Relaxed surfaces of Ag2NbTaO6 (R3)

Miller indices refer to the conventional cell with roughly a = 5.5 Å, c = 13.8 Å. A slab's termination, or an adsorbate's site, needn't be the most stable one. Unless it was free, the lattice is the bulk crystal's, which may come from another functional.

A (02-21) slab (10 Ag, 5 Nb, 30 O and 5 Ta atoms), relaxed in r2SCAN with the first 20 atoms held:
50
Lattice="5.5281 0 0 -2.7641 9.3452 0 0 0 26.4229" pbc="T T F"
O 1.209 0.418 10.982
Nb 0 8.688 11.318
O 1.546 7.319 11.591
O -0.337 2.595 11.887
Ag 2.764 2.684 11.897
O -1.209 7.219 12.167
Ta 2.764 6.143 12.497
O 1.223 4.78 12.775
O 3.096 0.056 13.069
Ag 0 0.15 13.078
O 3.973 4.682 13.341
Nb 0 3.606 13.677
O 1.546 2.238 13.95
O 2.427 6.859 14.246
Ag 0 6.948 14.256
O 4.319 2.138 14.526
Ta 2.764 1.061 14.855
O -1.541 9.044 15.133
O 0.332 4.32 15.428
Ag 2.764 4.414 15.436
O -0.097 7.574 6.527
Ag -1.357 9.07 7.24
O -1.464 5.215 7.859
Ta -0.106 6.48 7.974
O 1.519 5.579 8.188
O 0.336 0.955 8.432
Nb 2.79 4.283 9.114
O 4.026 2.895 9.255
Ag 2.687 7.884 9.422
O -0.344 7.473 9.553
O 1.295 3.238 9.696
Ta -0.069 1.756 10.038
O 3.988 0.445 10.4
O 3.154 5.209 10.638
Ag 0.044 5.167 10.804
O 1.188 9.064 15.74
Nb 2.748 7.933 16.132
O -1.357 6.346 16.301
O 2.249 1.953 16.552
O 1.476 6.478 16.839
Ag -0.136 1.661 16.876
Ta -0.024 5.441 17.335
O 4.405 3.677 17.766
O -2.434 8.635 17.765
Nb 2.731 2.868 18.14
O 1.468 4.221 18.386
Ag 2.805 6.258 18.913
O -0.447 6.396 18.863
Ag -0.306 8.698 18.889
O 2.789 1.544 19.333

A (02-21) slab (20 Ag, 10 Nb, 60 O and 10 Ta atoms), relaxed in r2SCAN with the first 36 atoms held:
100
Lattice="9.7454 0 0 3.1358 10.6022 0 0 0 26.7013" pbc="T T F"
O 8.834 1.53 11.265
O 10.402 6.831 11.265
Ta 8.242 3.327 11.595
Ta 9.81 8.628 11.595
O 7.372 5.191 11.873
O 8.94 10.493 11.873
Ag 1.712 2.376 12.176
O 2.312 4.735 12.167
Ag 3.28 7.677 12.176
O 3.879 10.036 12.167
O 6.498 2.582 12.439
O 8.066 7.883 12.439
Nb 5.026 1.396 12.775
Nb 6.594 6.697 12.775
O 3.275 0.301 13.048
O 4.843 5.602 13.048
O 9.025 3.447 13.344
O 10.593 8.748 13.344
Ag 8.231 0.448 13.354
Ag 9.799 5.749 13.354
O 3.961 2.971 13.624
O 5.529 8.272 13.624
Ta 3.369 4.768 13.953
Ta 4.937 10.069 13.953
O 0.932 1.332 14.231
O 2.5 6.633 14.231
O 5.616 0.875 14.526
Ag 6.585 3.817 14.534
O 7.184 6.176 14.526
Ag 8.153 9.118 14.534
O 1.625 4.023 14.797
O 3.193 9.324 14.797
Nb 9.899 2.837 15.133
Nb 11.467 8.138 15.133
O 8.148 1.743 15.407
O 9.716 7.044 15.407
O 9.089 8.847 7.096
O 7.662 3.502 7.184
Ag 9.69 2.527 7.549
Ag 4.714 10.232 7.487
O 2.109 1.753 7.597
O 6.114 8.302 8.041
O 4.726 2.97 8.148
Nb 6.361 3.864 8.346
Nb 7.834 9.126 8.307
Ag 11.078 8.337 8.385
O 4.463 0.361 8.655
O 6.073 5.743 8.666
O 8.951 0.568 8.753
O 10.672 6.076 8.774
Ta 3.211 2.023 9.077
Ag 8.399 6.086 9.213
Ag 6.715 0.764 9.279
O 3.84 8.856 9.318
Ta 4.912 7.271 9.398
O 2.392 3.668 9.539
O 7.049 3.205 9.928
O 3.479 6.168 9.904
O 8.58 8.47 9.896
O 1.781 0.836 10.051
Nb 0.048 0.032 10.301
Nb 1.554 5.252 10.282
O 9.658 4.165 10.619
O 11.247 9.414 10.65
O 4.122 1.948 10.95
O 5.765 7.495 10.988
Ag 6.493 9.822 10.979
Ag 4.7 4.218 11.056
Ag 3.479 2.056 15.734
O 4.118 4.857 15.75
Ag 5.055 7.005 15.662
O 5.787 10.339 15.755
O 8.892 4.328 16.028
O 10.418 9.665 16.01
Ta 6.758 0.924 16.343
Ta 8.322 6.113 16.409
O 7.3 8.033 16.646
O 5.644 2.605 16.653
O 0.85 2.125 16.828
O 2.446 7.535 16.922
O 6.544 5.39 17.131
Ag 1.617 5.156 17.16
Nb 6.553 9.637 17.286
O 8.221 10.478 17.488
Nb 5.172 4.253 17.694
O 9.247 6.291 17.98
Ag 9.691 8.478 18.04
O 7.529 1.016 18.064
O 3.171 3.409 18.085
O 5.103 8.572 18.124
Ta 1.832 2.138 18.41
Ta 3.59 7.536 18.425
O 2.705 0.479 18.623
O 4.161 5.797 18.659
Ag 11.625 10.111 19.105
Ag 5.268 1.431 19.214
Ag 8.238 3.081 19.239
O 6 3.564 19.162
O 10.364 2.594 19.664
O 2.667 8.3 19.797

A (11-23) slab (20 Ag, 10 Nb, 60 O and 10 Ta atoms), relaxed in r2SCAN with the first 40 atoms held:
100
Lattice="9.575 0 0 -3.1917 10.74 0 0 0 26.7604" pbc="T T F"
Ag 6.383 1.766 11.201
Ag 4.787 7.136 11.201
O 0.503 4.618 11.292
O 5.875 4.623 11.3
O -1.093 9.988 11.292
O 4.279 9.993 11.3
O 1.604 2.018 11.437
O 0.008 7.388 11.437
Ta 3.192 0.736 11.819
Ta 1.596 6.106 11.819
O 3.197 5.071 12.047
O 1.601 10.441 12.047
O 4.273 2.47 12.19
O 8.486 2.477 12.201
O 2.677 7.84 12.19
O 6.89 7.847 12.201
Ag 7.979 5.168 12.383
Ag 6.383 10.538 12.383
Nb 4.787 4.129 13.007
Nb 3.192 9.499 13.007
Ag 1.596 3.189 13.571
Ag 0 8.559 13.571
O 2.683 0.676 13.67
O 6.886 0.671 13.662
O 1.087 6.045 13.67
O 5.291 6.041 13.662
O 6.391 3.441 13.807
O 4.795 8.811 13.807
Ta 7.979 2.159 14.189
Ta 6.383 7.529 14.189
O 0.005 1.124 14.417
O -1.59 6.494 14.417
O -0.515 3.892 14.559
O 3.698 3.899 14.571
O -2.11 9.262 14.559
O 2.103 9.269 14.571
Ag 4.787 1.221 14.752
Ag 3.192 6.591 14.752
Nb 1.596 0.182 15.376
Nb 0 5.552 15.376
O 4.362 1.165 6.904
O 2.74 6.303 6.933
Ag -0.717 3.806 7.597
Ag 1.89 4.536 7.699
Ag -0.044 6.517 8.315
Nb 4.987 1.605 8.453
O 5.429 3.485 8.5
Nb 3.394 6.976 8.491
O 3.795 8.817 8.51
Ag 1.731 0.141 8.747
O 6.559 0.648 8.888
O 1.081 3.094 8.92
O 4.922 6.037 8.971
O -0.552 8.663 9.024
O 7.915 3.583 9.643
Ta 6.458 4.802 9.593
O 7.535 6.363 9.629
O 6.32 8.991 9.63
Ta 4.879 10.168 9.592
O 9.145 1.008 9.7
O 3.682 1.154 9.775
O 2.117 6.581 9.795
Ag 1.494 9.249 9.898
Ag 3.147 3.698 10.078
Nb -1.528 8.149 10.617
Nb 0.05 2.756 10.678
O 7.364 2.055 15.938
Ag 6.159 4.553 15.928
O 5.758 7.421 15.946
Ag 4.565 9.903 15.929
O 2.076 2.029 15.951
O 0.481 7.395 15.955
O 1.569 4.842 16.138
O -0.025 10.217 16.137
Ta 2.998 3.546 16.75
Ta 1.404 8.917 16.744
O 4.665 2.461 16.877
O -1.222 5.194 16.866
O 3.067 7.833 16.879
O -2.817 10.571 16.868
O 4.228 5.171 17.047
O 2.636 10.543 17.048
Nb 6.054 1.554 17.894
Nb 4.463 6.925 17.888
O 2.23 3.374 18.388
O 0.631 8.751 18.382
O 6.706 3.403 18.559
Ta 7.604 5.005 18.564
O 5.112 8.773 18.56
Ta 6.005 10.378 18.564
O 8.032 1.107 18.729
Ag 0.192 2.627 18.705
O 6.441 6.476 18.728
Ag -1.403 7.998 18.695
O 5.042 1.164 19.284
O 3.451 6.533 19.279
Ag 3.099 0.321 19.405
Ag 1.509 5.691 19.405
O -0.508 4.969 19.662
O -2.11 10.344 19.665

A (10-11) slab (12 Ag, 6 Nb, 36 O and 6 Ta atoms), relaxed in r2SCAN with the first 24 atoms held:
60
Lattice="5.5281 0 0 0 9.7454 0 0 0 28.5047" pbc="T T F"
Ag 0 0.053 11.973
O 5.191 4.843 12.008
Ag 2.764 4.926 11.973
O 2.427 9.716 12.008
O 1.209 2.5 12.27
O 3.973 7.372 12.27
Nb 2.764 1.722 13.084
Nb 0 6.594 13.084
O 4.31 0.656 13.986
O 1.546 5.529 13.986
Ag 0 3.28 14.233
Ag 2.764 8.153 14.233
O 3.096 3.193 14.271
O 0.332 8.066 14.271
O 1.555 0.848 14.538
O 4.319 5.72 14.538
Ta 0 0.065 15.347
Ta 2.764 4.937 15.347
O 1.223 3.879 16.25
O 3.987 8.752 16.25
O 5.191 1.539 16.531
Ag 2.764 1.621 16.497
O 2.427 6.411 16.531
Ag 0 6.494 16.497
Ag 3.774 1.901 7.209
O 5.096 0.298 7.257
O 2.687 3.615 7.391
Ag 0.317 3.655 7.423
O 1.399 5.914 7.827
Nb 2.612 4.93 8.775
Ag 5.274 6.622 8.899
Nb 0.128 0.113 8.973
O 1.648 8.799 9.329
O 4.484 4.082 9.391
O 0.458 1.784 9.656
O 3.295 6.603 9.728
O 4.306 9.143 10.046
O 1.602 4.184 10.134
Ta 5.417 3.343 10.876
Ta 2.71 8.16 10.879
O 1.217 7.198 11.645
O 4.003 2.301 11.679
O 3.981 4.073 16.765
O 1.246 8.999 16.76
Nb 5.458 3.209 17.58
Nb 2.744 8.295 17.682
O 1.582 2.247 18.324
O 0.502 4.849 18.634
O 3.974 6.953 18.746
O 3.378 9.706 18.74
O 1.412 7.682 19.132
O 4.558 2.479 19.171
Ag 2.944 5.106 19.534
Ta 0.083 6.428 19.548
Ag 5.438 0.051 19.693
Ta 2.667 1.83 19.761
O 1.677 0.719 20.795
O 2.482 3.399 20.751
Ag 0.186 3.649 21.151
O 5.455 5.986 21.27

A (01-12) slab (6 Ag, 3 Nb, 18 O and 3 Ta atoms), relaxed in r2SCAN with the first 10 atoms held:
30
Lattice="5.5281 0 0 0 5.6021 0 0 0 25.0334" pbc="T T F"
O 1.223 1.724 11.389
O 1.546 4.526 11.385
Nb 0 0.281 11.713
Ta 2.764 3.078 11.71
O 3.973 1.397 11.861
O 4.319 4.193 11.865
O 0.332 0.19 13.601
Ag 2.764 0.272 13.649
O 2.427 2.991 13.598
Ag 0 3.068 13.645
O 4.127 1.459 7.271
O 4.122 4.266 7.259
O 1.337 4.22 7.648
O 1.377 1.416 7.651
Ta 5.454 0.14 7.763
Nb 2.834 2.947 7.757
O 5.154 0.104 9.553
O 3.113 2.911 9.552
Ag 2.645 0.224 9.685
Ag 0.106 3.03 9.697
O 4.312 1.793 15.302
O 3.989 4.6 15.313
Ta 5.493 0.282 15.81
Nb 2.803 3.086 15.814
O 1.569 1.447 15.861
O 1.19 4.258 15.876
Ag 2.82 0.219 17.556
O 5.135 0.365 17.599
Ag 5.49 2.978 17.558
O 3.16 3.14 17.582

A (10-11) slab (24 Ag, 12 Nb, 72 O and 12 Ta atoms), relaxed in r2SCAN with the first 48 atoms held:
120
Lattice="9.7454 0 0 0 11.0562 0 0 0 28.5047" pbc="T T F"
Ag 0.053 0 11.973
O 4.843 0.337 12.008
Ag 4.926 2.764 11.973
O 9.716 3.101 12.008
Ag 0.053 5.528 11.973
O 4.843 5.865 12.008
Ag 4.926 8.292 11.973
O 9.716 8.63 12.008
O 7.372 1.555 12.27
O 2.5 4.319 12.27
O 7.372 7.083 12.27
O 2.5 9.847 12.27
Nb 6.594 0 13.084
Nb 1.722 2.764 13.084
Nb 6.594 5.528 13.084
Nb 1.722 8.292 13.084
O 0.656 1.218 13.986
O 5.529 3.982 13.986
O 0.656 6.746 13.986
O 5.529 9.51 13.986
Ag 3.28 0 14.233
Ag 8.153 2.764 14.233
Ag 3.28 5.528 14.233
Ag 8.153 8.292 14.233
O 3.193 2.432 14.271
O 8.066 5.196 14.271
O 3.193 7.96 14.271
O 8.066 10.725 14.271
O 5.72 1.209 14.538
O 0.848 3.973 14.538
O 5.72 6.737 14.538
O 0.848 9.501 14.538
Ta 0.065 0 15.347
Ta 4.937 2.764 15.347
Ta 0.065 5.528 15.347
Ta 4.937 8.292 15.347
O 8.752 1.541 16.25
O 3.879 4.305 16.25
O 8.752 7.069 16.25
O 3.879 9.833 16.25
Ag 6.494 0 16.497
O 1.539 0.337 16.531
Ag 1.621 2.764 16.497
O 6.411 3.101 16.531
Ag 6.494 5.528 16.497
O 1.539 5.865 16.531
Ag 1.621 8.292 16.497
O 6.411 8.63 16.531
Ag 1.904 1.752 7.206
Ag 1.905 7.28 7.206
O 0.302 0.432 7.256
O 0.301 5.961 7.257
O 3.616 2.844 7.39
Ag 3.663 5.215 7.423
O 3.618 8.37 7.39
Ag 3.661 10.741 7.424
O 5.916 4.126 7.826
O 5.917 9.656 7.826
Nb 4.929 2.916 8.775
Nb 4.931 8.444 8.776
Ag 6.621 0.255 8.895
Ag 6.622 5.783 8.894
Nb 0.115 5.4 8.973
Nb 0.115 10.928 8.973
O 8.8 3.881 9.33
O 8.801 9.408 9.329
O 4.081 1.046 9.392
O 4.081 6.574 9.392
O 6.603 2.231 9.727
O 1.785 5.07 9.656
O 6.604 7.758 9.726
O 1.785 10.598 9.656
O 9.143 1.222 10.044
O 9.144 6.75 10.045
O 4.186 3.927 10.134
O 4.187 9.455 10.134
Ta 3.343 0.112 10.877
Ta 8.16 2.817 10.879
Ta 3.343 5.64 10.876
Ta 8.16 8.347 10.879
O 7.199 4.31 11.646
O 7.199 9.84 11.642
O 2.3 1.526 11.678
O 2.299 7.053 11.678
O 4.117 1.553 16.767
O 9.012 4.261 16.774
O 4.086 7.059 16.762
O 8.966 9.846 16.755
Nb 3.19 0.065 17.634
Nb 8.25 2.767 17.648
Nb 3.189 5.633 17.598
Nb 8.271 8.346 17.66
O 2.263 9.509 18.351
O 2.367 3.904 18.478
O 6.95 1.451 18.596
O 4.861 5.065 18.648
O 9.711 7.806 18.673
O 4.797 10.591 18.738
O 9.636 2.111 18.839
O 6.99 7.053 18.834
Ag 4.766 2.664 18.862
O 2.438 1.117 19.014
O 7.556 4.031 19.08
O 2.443 6.56 19.089
O 7.634 9.638 19.155
Ta 6.426 5.411 19.595
Ag 9.723 5.897 19.646
Ta 6.418 10.99 19.553
Ag 5.222 8.112 19.675
Ag 0.096 0.009 19.761
Ta 1.535 2.909 19.804
Ta 1.96 8.411 19.829
O 0.489 4.138 20.613
O 3.509 8.602 20.751
O 0.749 9.301 20.848
O 6.143 0.262 21.316
O 2.747 2.671 21.263
Ag 4.348 1.314 21.371
O 5.983 5.397 21.353
Ag 4.306 4.119 21.47
